Relaxed structures: amorphous Si80Ca20 oxynitride with 37% N

A learned potential made each cell by melting and quenching, and DFT then relaxed it at 0 K.

A cell of the glass, with its volume free (Ca8N22O37Si31), relaxed in r2SCAN+rVV10:
98
Lattice="10.6294 0 0 0 10.6294 0 0 0 10.6294" pbc="T T T"
N 2.911 1.512 0.104
O 6.718 9.622 0.081
Si 3.31 4.952 0.18
O 8.836 8.007 0.227
Si 2.991 10.452 0.372
Si 1.671 2.635 0.691
O 4.643 5.806 0.701
O 10.532 5.913 0.761
Si 8.173 9.292 0.821
N 8.893 0.167 1.022
Si 7.574 1.127 1.227
N 2.716 3.864 1.311
Si 7.992 3.999 1.61
O 7.089 6.5 1.641
Ca 4.642 2.328 1.674
O 0.695 2.173 1.839
Si 5.713 5.653 1.911
O 6.299 4.137 2.049
N 2.762 10.236 1.981
O 8.063 2.413 2.1
O 6.291 0.62 2.292
Si 10.272 5.74 2.341
N 7.625 8.918 2.442
N 9.01 4.72 2.698
Ca 10.329 0.436 2.829
Si 7.883 7.338 2.841
O 9.552 7.209 2.945
O 0.706 8.773 3.08
Si 2.292 9.227 3.196
N 0.963 5.522 3.345
O 5.169 6.226 3.291
N 3.143 7.725 3.394
Si 6.708 9.983 3.364
Ca 1.864 3.322 3.565
O 4.682 3.028 3.843
O 5.393 9.101 3.838
Si 2.094 6.527 4.048
Si 4.724 7.632 4.013
Ca 6.904 2.308 4.157
O 7.329 7.061 4.357
Si 10.436 7.959 4.41
N 7.561 0.183 4.537
O 10.547 2.203 4.632
O 2.294 10.023 4.686
O 9.851 9.453 4.836
Ca 9.662 4.443 4.932
O 2.947 5.528 5.052
O 1.289 7.519 5.098
Si 4.255 2.949 5.382
O 2.717 2.908 5.614
O 7.638 3.767 5.629
N 9.644 6.84 5.579
O 4.847 7.192 5.609
Si 8.591 10.142 5.657
O 5.229 1.662 5.903
Si 8.037 7.186 5.865
Si 0.023 1.734 6.165
Si 4.007 5.928 6.236
Si 2.154 10.187 6.276
N 4.953 4.39 6.513
N 7.795 8.801 6.481
O 1.36 0.913 6.596
N 9.348 0.704 6.699
Si 6.796 4.483 6.759
O 7.333 6.034 6.887
O 3.695 10.225 6.862
O 0.042 3.161 7.066
Ca 0.903 6.638 7.099
Si 4.783 0.76 7.21
O 1.538 9.058 7.328
O 3.287 6.444 7.553
Si 7.093 9.22 7.967
N 4.087 2.018 8.113
N 5.952 10.559 8.117
Si 4.89 3.574 8.213
N 6.607 3.627 8.265
Si 9.352 0.585 8.434
O 6.383 7.945 8.643
Ca 4.098 8.324 8.605
Si 10.518 3.35 8.723
O 8.289 10.042 8.768
O 10.507 5.028 8.916
Si 0.923 9.142 8.93
N 9.139 2.256 9.02
O 0.104 10.547 9.002
N 0.341 7.602 9.108
Si 2.953 2.476 9.305
N 3.873 3.993 9.483
N 1.276 2.871 9.57
Si 7.616 2.949 9.574
Ca 7.881 6.477 9.751
Si 5.961 0.134 9.865
O 2.233 9.433 9.894
Si 0.602 6.219 9.979
O 2.215 6.01 10.216
O 4.462 10.25 10.256
N 6.645 1.659 10.422
N 7.988 4.217 10.588

A cell of the glass, with its volume free (Ca8N22O39Si32), relaxed in r2SCAN+rVV10:
101
Lattice="10.9302 0 0 0 10.9302 0 0 0 10.9302" pbc="T T T"
O 0.399 10.107 0.088
Ca 3.007 2.38 0.168
Si 3.041 5.972 0.287
Ca 0.258 7.355 0.318
N 4.023 7.363 0.326
N 4.174 4.627 0.357
O 9.273 3.908 0.535
O 10.465 1.616 0.654
Si 10.785 3.265 0.665
N 6.617 4.38 0.936
Si 8.244 8.338 0.885
N 6.791 7.649 1.202
O 8.26 10.027 1.173
Si 0.39 0.358 1.262
O 2.801 9.355 1.352
O 7.739 1.916 1.45
Si 7.979 3.46 1.455
O 1.934 5.93 1.57
Si 5.081 4.165 1.786
N 1.838 0.893 1.913
O 4.855 2.525 1.897
O 0.399 3.755 2.149
O 9.296 8.174 2.223
Si 2.83 10.563 2.415
O 4.372 0.09 2.458
O 10.453 10.67 2.504
Si 9.112 9.792 2.606
Si 1.262 5.03 2.803
Ca 7.047 6.193 2.883
O 8.285 3.987 3.029
Si 5.02 1.414 3.085
N 5.015 5.096 3.114
O 0.162 6.113 3.415
O 6.394 0.881 3.674
N 2.335 4.357 3.842
O 2.515 9.947 3.923
N 8.358 9.949 4.132
Ca 1.281 2.212 4.214
O 4.17 2.066 4.293
Si 3.798 5.027 4.273
Si 8.845 3.358 4.456
Si 7.553 0.457 4.696
N 10.691 8.574 4.739
O 8.428 1.824 4.759
O 10.393 3.458 4.797
Si 10.626 6.84 4.798
O 3.656 6.551 4.959
N 8.845 6.954 4.993
O 6.334 6.487 5.143
Si 9.025 8.744 5.257
Si 3.345 9.575 5.342
N 4.905 8.792 5.534
Si 0.809 9.635 5.513
O 4.448 4.258 5.602
O 8.118 4.39 5.558
O 4.075 0.07 5.791
N 0.305 0.253 5.762
Si 4.185 2.68 5.801
Si 7.729 5.956 5.798
Si 4.94 7.122 5.75
O 2.607 2.521 6.236
O 0.291 6.253 6.164
N 6.95 0.021 6.253
N 2.117 8.942 6.262
Si 5.402 10.241 6.404
O 5.232 2.211 6.932
Ca 10.475 4.284 6.924
N 8.801 9.031 6.879
Si 10.905 0.738 7.321
O 4.898 6.552 7.305
O 7.463 5.995 7.427
Si 8.143 10.448 7.45
O 0.53 2.266 7.629
Ca 1.961 7.013 7.611
O 9.28 0.713 7.736
Si 2.128 2.815 7.795
O 1.693 4.415 7.92
O 5.1 9.965 7.952
Si 5.992 5.723 8.225
Ca 9.343 7.347 8.469
O 0.754 10.912 8.531
Si 5.014 2.426 8.58
N 3.326 2.39 8.846
N 5.726 4.094 8.85
O 10.509 5.453 8.934
O 0.412 8.317 9.049
O 7.445 10.224 8.953
Si 5.788 10.54 9.311
Si 1.026 4.88 9.441
Si 1.032 9.706 9.52
N 5.786 1.271 9.57
O 2.636 9.486 9.734
N 6.096 6.393 9.784
N 2.012 6.159 9.912
Si 5.73 4.81 10.435
N 0.994 3.554 10.452
N 5.263 9.377 10.485
Ca 8.192 0.909 10.572
O 9.099 7.864 10.569
Si 5.684 7.68 10.892
Si 3.63 8.981 10.922

A cell of the glass, with its volume free (Ca8N22O37Si31), relaxed in r2SCAN+rVV10:
98
Lattice="10.9237 0 0 0 10.9237 0 0 0 10.9237" pbc="T T T"
O 2.701 4.957 0.064
N 5.457 9.685 0.289
O 1.895 2.501 0.361
Si 3.17 3.461 0.548
Si 7.237 6.303 0.481
Ca 5.805 1.674 0.632
N 9.048 0.078 0.771
Si 2.587 6.408 0.83
Si 4.749 8.25 0.844
O 0.838 0.223 1.028
Si 8.852 1.776 1.049
O 5.937 7.106 0.972
O 1.067 6.837 1.177
O 10.311 2.458 1.287
Ca 7.727 9.161 1.323
Si 0.875 1.831 1.408
O 10.221 8.73 1.525
Si 10.408 10.382 1.609
O 8.057 6.098 1.836
O 3.792 3.291 2.103
O 3.339 6.057 2.224
Si 0.248 7.589 2.395
O 7.996 1.945 2.482
O 4.366 8.293 2.463
O 5.832 0.606 2.629
N 1.416 2.322 2.938
O 1.286 8.629 3.132
Si 7.268 6.436 3.247
O 7.444 8.103 3.303
N 10.576 10.777 3.272
Si 2.968 2.919 3.436
Si 4.247 6.792 3.374
Si 7.066 1.062 3.533
Ca 4.264 10.276 3.461
N 10.469 6.713 3.57
N 5.729 6.079 3.676
Si 0.867 9.838 4.141
N 7.916 10.554 4.145
Si 0.764 3.162 4.298
O 2.182 4.095 4.341
O 8.164 5.612 4.353
O 10.406 4.105 4.499
N 3.703 1.843 4.58
Si 9.812 5.669 4.595
Si 7.181 9.062 4.641
N 2.347 10.386 4.644
Si 9.553 10.866 4.632
O 3.431 6.95 4.746
N 6.595 2.01 4.921
O 5.642 9.228 5.045
Si 2.389 0.936 5.418
N 9.343 1.434 5.501
N 1 1.987 5.531
N 10.685 9.84 5.523
Si 5.008 2.442 5.582
O 4.811 4.031 5.731
O 8.148 8.26 5.701
Ca 6.397 5.455 5.885
Si 7.901 2.144 6.012
Ca 3.526 8.526 6.237
Ca 2.851 5.156 6.29
O 8.123 3.747 6.375
N 9.715 5.938 6.422
Si 10.641 1.75 6.605
Si 9.002 7.498 6.861
N 2.621 0.679 7.04
N 4.913 1.724 7.15
Si 0.084 9.756 7.231
Si 9.335 4.429 7.303
O 10.413 3.188 7.358
O 7.582 1.359 7.452
O 10.533 0.462 7.693
O 9.812 8.655 7.701
N 3.507 6.673 7.839
O 7.742 7.019 7.819
Si 3.356 1.894 7.986
O 2.939 3.427 8.009
N 1.508 9.364 7.981
Si 6.184 1.902 8.207
Si 2.724 10.453 8.336
N 6.407 3.463 8.649
N 4.164 9.427 8.661
O 8.858 4.579 8.848
O 6.992 9.406 8.961
Ca 4.486 4.755 9.113
Si 3.946 7.68 9.06
Si 7.093 7.776 9.079
Ca 8.701 0.338 9.281
O 3.168 0.852 9.313
O 5.609 7.212 9.271
O 6.002 0.716 9.4
Si 5.504 10.059 9.57
Si 7.66 3.77 9.706
O 7.972 7.431 10.431
N 8.065 2.401 10.623
O 4.419 3.056 10.598
O 6.97 4.943 10.658
N 3.489 7.556 10.8

A cell of the glass, with its volume free (Ca8N22O37Si31), relaxed in r2SCAN+rVV10:
98
Lattice="10.8711 0 0 0 10.8711 0 0 0 10.8711" pbc="T T T"
O 4.648 0.984 0.147
O 10.778 3.62 0.188
Si 10.78 7.489 0.337
O 10.724 10.798 0.267
Si 9.465 4.488 0.434
O 9.619 8.602 0.645
O 4.274 9.316 0.694
N 9.91 6.103 0.818
N 2.613 3.64 1.023
O 1.303 7.605 1.123
O 6.103 2.917 1.186
Ca 2.065 9.709 1.233
Si 9.745 10.05 1.364
Si 5.232 1.646 1.577
Ca 6.141 8.358 1.645
N 8.433 10.815 1.899
N 8.958 4.191 2.066
O 5.888 0.39 2.437
Si 2.271 2.687 2.437
Ca 1.754 5.767 2.45
Si 9.154 5.937 2.397
O 0.071 9.707 2.486
N 4.005 2.093 2.668
N 7.883 6.879 2.899
Si 7.353 -0.001 3.112
N 1.953 0.975 3.176
N 0.977 3.54 3.156
Ca 7.057 3.599 3.341
Si 10.231 3.896 3.424
O 10.299 5.627 3.606
Si 3.595 0.836 3.733
O 7.073 9.324 3.706
O 1.104 7.612 3.811
O 4.887 7.639 3.775
O 3.753 10.032 3.76
Si 0.168 8.868 3.87
O 10.174 0.996 3.987
Si 7.991 8.006 4.114
O 3.395 5.293 4.283
Si 0.83 0.675 4.409
O 9.507 8.614 4.449
N 7.434 1.087 4.502
N 9.181 3.367 4.627
Si 4.187 6.531 4.832
Si 4.236 8.861 4.754
Si 9.042 1.755 4.908
O 0.736 9.971 4.934
N 4.219 1.332 5.28
O 3.237 7.748 5.473
Si 6.04 1.555 5.611
Ca 0.749 6.361 5.604
O 7.575 7.561 5.629
N 6.176 3.229 5.652
N 1.429 1.37 5.882
O 5.299 9.247 5.914
O 5.316 6.124 5.961
O 9.61 1.136 6.412
Ca 3.843 3.902 6.36
Si 3.014 1.038 6.525
Si 6.684 6.716 6.702
Ca 9.559 9.665 6.687
O 1.858 4.892 6.845
O 3.312 10.32 6.918
N 6.149 0.562 7.022
O 10.815 7.943 7.042
Si 0.214 1.528 7.1
Si 6.707 3.811 7.139
Si 4.927 10.182 7.22
N 7.506 5.333 7.269
O 7.943 2.859 7.719
O 0.137 3.008 7.705
O 6.337 7.734 7.92
N 3.143 1.841 8.002
Si 0.871 4.427 8.017
O 5.416 3.879 8.126
N 10.386 5.473 8.14
N 0.525 0.396 8.37
Si 10.405 7.185 8.386
Si 8.671 5.445 8.537
Si 6.728 0.199 8.606
O 7.901 9.85 8.573
N 8.735 7.184 8.815
N 5.281 10.171 8.932
Si 2.169 0.903 9.008
Si 7.413 8.245 9.091
Si 8.174 2.633 9.303
O 1.779 4.342 9.39
O 6.966 1.5 9.576
O 9.419 1.719 9.719
O 0.402 7.644 9.656
O 2.787 10.46 9.807
Si 10.813 0.981 9.928
N 8.418 4.265 9.891
Ca 4.602 3.162 10.005
N 1.414 1.778 10.262
Si 4.345 10.341 10.347
O 6.818 8.229 10.529
Si 1.47 3.408 10.713

A cell of the glass, with its volume free (Ca7N22O38Si32), relaxed in r2SCAN+rVV10:
99
Lattice="10.9267 0 0 0 10.9267 0 0 0 10.9267" pbc="T T T"
Si 2.51 2.732 0.035
N 7.985 7.5 0.067
Si 5.97 2.028 0.214
O 2.24 7.508 0.272
Si 6.319 7.575 0.306
O 2.516 1.171 0.445
N 5.198 6.349 0.506
O 9.903 1.395 0.563
Si 2.526 10.519 0.569
N 6.19 3.734 0.657
Si 10.282 2.987 0.815
N 1.01 3.152 0.805
N 3.323 4.098 0.854
Si 4.929 4.813 1.049
Si 6.664 10.432 1.065
O 8.303 10.394 1.21
Ca 9.466 6.174 1.256
O 0.971 5.641 1.486
O 6.171 8.895 1.495
N 6.037 1.021 1.634
Si 1.769 7.039 1.75
Si 9.503 0.365 1.788
Si 1.824 4.262 1.78
O 0.502 7.991 2.082
O 7.591 5.771 2.248
O 2.453 10.153 2.169
O 10.876 10.595 2.204
O 9.745 3.57 2.282
O 4.959 4.952 2.812
O 2.981 6.756 2.813
O 9.042 1.24 3.032
Si 6.103 1.786 3.221
Si 1.241 10.538 3.186
Si 6.714 4.935 3.285
N 7.191 3.232 3.386
N 2.18 4.226 3.397
O 9.186 8.631 3.398
Si 8.852 2.789 3.452
Si 10.699 8.27 3.537
Ca 7.116 8.078 3.634
Si 3.483 5.38 3.673
O 4.725 2.251 3.809
O 6.873 0.56 4.036
O 1.441 0.927 4.065
O 10.883 6.812 4.216
O 0.875 9.306 4.237
N 6.554 5.948 4.606
N 9.51 2.819 5.019
Si 1.962 4.241 5.136
N 3.387 5.217 5.34
Si 6.965 0.05 5.566
O 7.015 9.378 5.622
Si 1.688 1.154 5.689
Si 10.628 6.318 5.734
O 2.176 2.728 5.773
Ca 4.738 3.17 5.773
N 0.487 4.775 5.791
Si 7.306 5.541 5.988
N 9.036 5.53 6.011
Si 9.91 4.055 6.118
O 5.621 0.694 6.206
N 2.783 0.08 6.343
Si 9.595 1.698 6.31
O 8.322 0.676 6.398
O 0.132 0.959 6.351
O 6.786 4.041 6.602
Ca 2.043 8.787 6.669
N 0.135 7.442 6.872
Si 4.264 0.337 7.121
O 6.516 6.293 7.304
N 9.638 3.022 7.552
O 4.206 1.914 7.696
Ca 6.885 8.569 7.702
Si 6.336 4.783 8.057
N 4.743 10.015 8.118
Si 10.355 6.96 8.301
O 8.748 7.321 8.369
N 4.813 4.421 8.608
O 10.461 5.337 8.593
O 2.248 8.078 8.782
Si 4.105 2.941 8.925
Si 9.349 4.194 8.867
N 7.671 4.621 9.073
O 8.518 9.651 9.211
Ca 8.912 0.793 9.338
O 2.514 3.057 9.361
Ca 3.811 6.521 9.564
Si 4.985 9.771 9.713
N 10.65 7.8 9.824
O 5.588 8.213 9.797
Si 8.902 8.214 9.807
N 7.31 2.032 10.142
Si 1.319 8.359 10.061
O 4.563 2.074 10.275
O 6.227 10.581 10.425
Si 7.56 3.656 10.488
N 9.364 3.863 10.61
O 1.277 9.891 10.641
O 3.837 9.864 10.853

A cell of the glass, with its volume free (Ca8N22O37Si31), relaxed in r2SCAN+rVV10:
98
Lattice="11.0142 0 0 0 11.0142 0 0 0 11.0142" pbc="T T T"
Si 1.91 3.778 0.087
N 5.093 6.887 0.118
O 6.218 9.549 0.057
O 5.233 3.986 0.175
Si 6.382 2.809 0.324
O 2.57 2.343 0.414
N 2.878 5.213 0.365
Ca 1.333 10.154 0.402
N 10.817 0.983 0.64
N 7.849 7.255 0.639
O 0.394 3.752 0.755
Si 4.533 5.383 0.794
Si 6.275 7.985 0.842
Si 9.576 10.896 0.902
Si 10.992 2.334 1.545
Ca 8.923 5.011 1.504
O 10.238 9.62 1.636
O 3.044 0.182 1.778
O 8.315 0.44 1.885
Si 2.746 1.75 1.937
Ca 5.234 10.722 1.88
N 6.673 2.636 2.045
O 9.494 2.821 2.198
N 5.768 8.504 2.321
O 4.88 5.471 2.363
Si 8.146 1.909 2.524
O 3.963 2.669 2.531
Ca 9.171 7.966 2.522
N 1.265 2.19 2.736
O 10.324 6.025 3.019
Si 5.4 2.727 3.32
O 7.549 5.485 3.258
Si 5.974 5.406 3.589
O 5.387 1.125 3.846
Si 5.969 8.304 3.927
O 8.074 1.814 4.134
O 1.317 4.584 4.133
O 7.616 8.54 4.17
Si 1.278 2.939 4.251
N 5.64 3.969 4.426
Si 0.014 5.609 4.397
O 5.551 6.781 4.492
N 5.134 9.572 4.749
O 10.893 2.653 5.016
O 0.932 6.91 4.989
O 2.563 2.424 5.111
Si 5.237 0.367 5.303
N 9.204 10.466 5.339
Si 8.263 0.87 5.463
Ca 8.026 4.111 5.456
Ca 3.197 5.782 5.48
Si 8.4 8.957 5.527
O 10.066 5.162 5.628
O 9.615 7.883 5.662
Si 3.777 9.368 5.721
O 6.778 0.352 5.915
O 0.644 9.468 5.887
N 3.542 10.996 5.93
Si 0.206 7.927 6.019
Si 3.284 1.612 6.331
O 4.914 1.848 6.345
N 3.34 7.984 6.44
Si 10.466 2.196 6.53
Si 10.525 10.487 6.484
N 8.828 1.943 6.599
O 7.248 8.81 6.63
O 0.332 0.826 6.667
O 1.96 4.699 6.916
O 0.362 7.53 7.57
O 2.618 2.122 7.707
O 0.094 3.129 7.705
Ca 6.733 1.768 7.935
Si 1.731 3.47 7.901
Ca 10.675 5.405 7.943
O 9.782 10.096 7.856
O 7.714 3.856 7.953
Si 3.62 8.018 8.14
Si 6.841 8.914 8.19
N 5.346 8.198 8.52
O 6.755 10.514 8.652
N 3.753 6.294 8.756
N 8.233 8.295 9.009
N 2.495 8.874 9.028
Si 1.011 8.133 9.073
Si 7.738 4.623 9.331
N 6.776 5.992 9.282
N 1.845 4.093 9.439
Si 5.274 6.732 9.429
Si 9.479 9.486 9.368
O 1.143 6.563 9.639
O 9.11 5.601 9.722
Si 2.504 5.675 9.725
Si 8.069 6.949 10.012
N 10.89 8.91 9.986
Si 6.993 10.819 10.3
N 8.695 10.589 10.45
N 6.288 1.317 10.566
O 7.694 3.674 10.693
